Relaxed surfaces of MnF2 (Pbcn)

Miller indices refer to the conventional cell with roughly a = 4.9 Å, b = 5.8 Å, c = 5.4 Å. A slab's termination, or an adsorbate's site, needn't be the most stable one. Unless it was free, the lattice is the bulk crystal's, which may come from another functional.

A (110) slab (24 F and 12 Mn atoms), relaxed in r2SCAN+U:
36
Lattice="5.3643 0 0 0 7.6422 0 0 0 24.3486" pbc="T T F"
F 2.374 3.379 7.216
F 0.308 7.2 7.216
F 3.129 0.504 7.898
Mn 3.961 2.398 7.904
F 4.918 4.325 7.898
Mn 4.085 6.219 7.904
F 0.394 1.939 8.818
F 2.288 5.76 8.818
Mn 1.327 0.068 8.958
Mn 1.355 3.889 8.959
F 3.079 2.869 9.763
F 4.967 6.69 9.763
F 2.245 0.203 10.861
F 0.437 4.024 10.861
Mn 4.036 3.08 11.596
Mn 4.011 6.902 11.596
F 4.931 1.21 11.705
F 3.115 5.031 11.705
F 2.249 2.611 12.644
F 0.433 6.432 12.644
Mn 1.354 0.741 12.753
Mn 1.329 4.562 12.753
F 4.927 3.618 13.488
F 3.119 7.439 13.488
F 0.397 0.952 14.586
F 2.285 4.774 14.586
Mn 4.009 3.753 15.39
Mn 4.037 7.574 15.39
F 3.076 1.882 15.531
F 4.97 5.703 15.531
Mn 1.279 1.423 16.444
Mn 1.403 5.244 16.444
F 0.446 3.317 16.45
F 2.236 7.138 16.45
F 5.056 0.442 17.133
F 2.99 4.263 17.132

A (110) slab (24 F and 12 Mn atoms), relaxed in r2SCAN+U:
36
Lattice="5.3643 0 0 0 7.6422 0 0 0 24.6731" pbc="T T F"
F 1.068 1.806 6.827
F 1.613 5.627 6.827
Mn 1.529 3.698 7.398
Mn 1.153 7.519 7.398
F 3.372 3.14 7.894
F 4.674 6.96 7.894
F 2.162 0.186 9.161
F 0.519 4.007 9.161
Mn 4.049 3.094 9.796
Mn 3.997 6.915 9.796
F 4.937 1.224 10.009
F 3.109 5.045 10.009
F 2.273 2.601 10.888
F 0.409 6.422 10.888
Mn 1.323 0.755 11.097
Mn 1.359 4.576 11.097
F 4.958 3.574 11.708
F 3.088 7.395 11.708
F 0.406 0.854 12.965
F 2.276 4.675 12.965
Mn 4.041 3.673 13.576
Mn 4.005 7.494 13.576
F 3.092 1.827 13.785
F 4.955 5.648 13.785
F 0.427 3.204 14.664
F 2.255 7.026 14.664
Mn 1.315 1.334 14.877
Mn 1.367 5.155 14.877
F 4.845 0.421 15.512
F 3.202 4.242 15.512
F 1.992 1.288 16.779
F 0.691 5.11 16.779
Mn 3.835 0.73 17.275
Mn 4.212 4.552 17.275
F 4.296 2.622 17.846
F 3.751 6.443 17.846

A (010) slab (16 F and 8 Mn atoms), relaxed in r2SCAN+U:
24
Lattice="4.9561 0 0 0 5.3643 0 0 0 24.6818" pbc="T T F"
F 1.259 2.837 7.211
F 3.697 5.209 7.211
Mn 2.478 1.341 7.681
Mn 0 4.023 8.369
F 1.146 0.363 8.863
F 3.81 2.319 8.863
F 1.131 3.089 10.043
F 3.825 4.957 10.043
Mn 0 1.341 10.457
Mn 2.478 4.023 11.326
F 1.347 0.42 11.739
F 3.609 2.262 11.739
F 1.347 3.102 12.942
F 3.609 4.944 12.942
Mn 2.478 1.341 13.356
Mn 0 4.023 14.224
F 1.131 0.407 14.639
F 3.825 2.275 14.639
F 1.146 3.045 15.818
F 3.81 5.001 15.818
Mn 0 1.341 16.312
Mn 2.478 4.023 17.001
F 1.259 0.155 17.471
F 3.697 2.527 17.471

A (111) slab (32 F and 16 Mn atoms), relaxed in r2SCAN+U:
48
Lattice="7.3033 0 0 3.3633 6.8623 0 0 0 26.0886" pbc="T T F"
F 5.886 1.183 7.285
F 2.997 0.81 7.564
F 4.033 5.584 7.707
F 8.055 5.142 8.149
Mn 4.365 2.174 8.218
Mn 5.973 5.81 8.197
F 5.908 3.635 8.448
Mn 9.717 6.489 8.524
Mn 7.917 3.103 8.733
F 2.709 3.181 9.074
F 7.794 1.166 9.351
F 4.905 0.818 9.743
F 5.808 5.975 10.263
F 2.921 5.734 10.514
F 7.889 3.708 10.75
Mn 0.965 0.348 11.246
Mn 2.679 3.797 11.206
F 4.737 3.274 11.305
F 2.557 1.672 11.604
Mn 4.623 1.137 11.752
Mn 6.288 4.59 11.778
F 6.698 1.251 12.268
F 7.754 6.05 12.437
F 4.848 5.832 12.809
F 2.456 4.03 13.28
F 6.852 3.812 13.652
F 4.545 1.749 13.821
Mn 6.621 1.863 14.336
Mn 8.319 5.273 14.31
F 1.383 1.328 14.485
Mn 2.975 2.652 14.842
F 9.869 6.589 14.784
Mn 4.625 6.065 14.883
F 6.717 6.154 15.338
F 4.383 4.129 15.575
F 8.798 3.887 15.825
F 6.339 2.182 16.345
F 3.449 1.834 16.737
F 4.595 6.681 17.015
Mn 6.69 6.759 17.355
Mn 4.89 3.374 17.564
F 8.698 6.227 17.641
Mn 6.878 0.826 17.87
Mn 8.634 4.052 17.891
F 6.552 4.721 17.94
F 3.27 4.278 18.382
F 8.246 2.19 18.525
F 5.357 1.817 18.803

A (001) slab (16 F and 8 Mn atoms), relaxed in r2SCAN+U:
24
Lattice="4.9561 0 0 0 5.8172 0 0 0 24.162" pbc="T T F"
F 1.089 2.556 7.255
F 1.389 5.464 7.255
Mn 0.135 1.001 8.074
Mn 2.343 3.91 8.074
F 3.532 2.237 8.837
F 3.902 5.145 8.837
F 1.102 0.67 9.917
F 1.376 3.579 9.917
Mn 2.516 1.943 10.731
Mn 4.918 4.852 10.731
F 3.823 0.626 11.647
F 3.611 3.534 11.647
F 1.345 2.283 12.515
F 1.133 5.192 12.515
Mn 0.038 0.965 13.431
Mn 2.44 3.874 13.431
F 3.58 2.238 14.245
F 3.855 5.147 14.245
F 1.054 0.672 15.325
F 1.425 3.58 15.325
Mn 2.613 1.908 16.088
Mn 4.822 4.816 16.088
F 3.568 0.353 16.907
F 3.867 3.261 16.907

A (021) slab (32 F and 16 Mn atoms), relaxed in r2SCAN+U:
48
Lattice="4.9561 0 0 0 12.2041 0 0 0 23.8276" pbc="T T F"
F 4.175 5.023 7.118
F 3.26 11.125 7.119
F 3.884 2.021 7.262
F 3.549 8.122 7.262
Mn 2.604 0.628 7.912
Mn 4.83 6.73 7.912
Mn 4.89 3.48 8.228
Mn 2.544 9.582 8.229
F 1.156 5.209 8.814
F 1.322 11.311 8.814
F 1.399 2.102 8.863
F 1.079 8.204 8.862
F 3.597 0.678 9.787
F 3.837 6.78 9.786
F 3.601 3.681 9.867
F 3.833 9.783 9.867
Mn 2.438 5.372 10.427
Mn 0.039 11.474 10.428
Mn 2.449 2.128 10.823
Mn 0.029 8.229 10.822
F 1.3 3.812 11.39
F 1.179 9.913 11.39
F 1.099 0.725 11.538
F 1.379 6.828 11.538
F 3.577 5.377 12.29
F 3.857 11.479 12.29
F 3.778 2.291 12.438
F 3.657 8.392 12.438
Mn 4.927 3.975 13.005
Mn 2.507 10.076 13.005
Mn 4.917 0.73 13.4
Mn 2.518 6.832 13.4
F 1.123 2.421 13.96
F 1.12 5.425 14.041
F 1.355 8.523 13.961
F 1.359 11.526 14.041
F 3.634 0.893 15.013
F 3.877 4 14.965
F 3.8 6.995 15.014
F 3.557 10.102 14.965
Mn 2.412 2.622 15.599
Mn 0.066 8.724 15.599
Mn 0.126 5.474 15.916
Mn 2.352 11.576 15.915
F 1.407 4.082 16.566
F 1.072 10.184 16.566
F 1.697 1.079 16.709
F 0.782 7.181 16.709
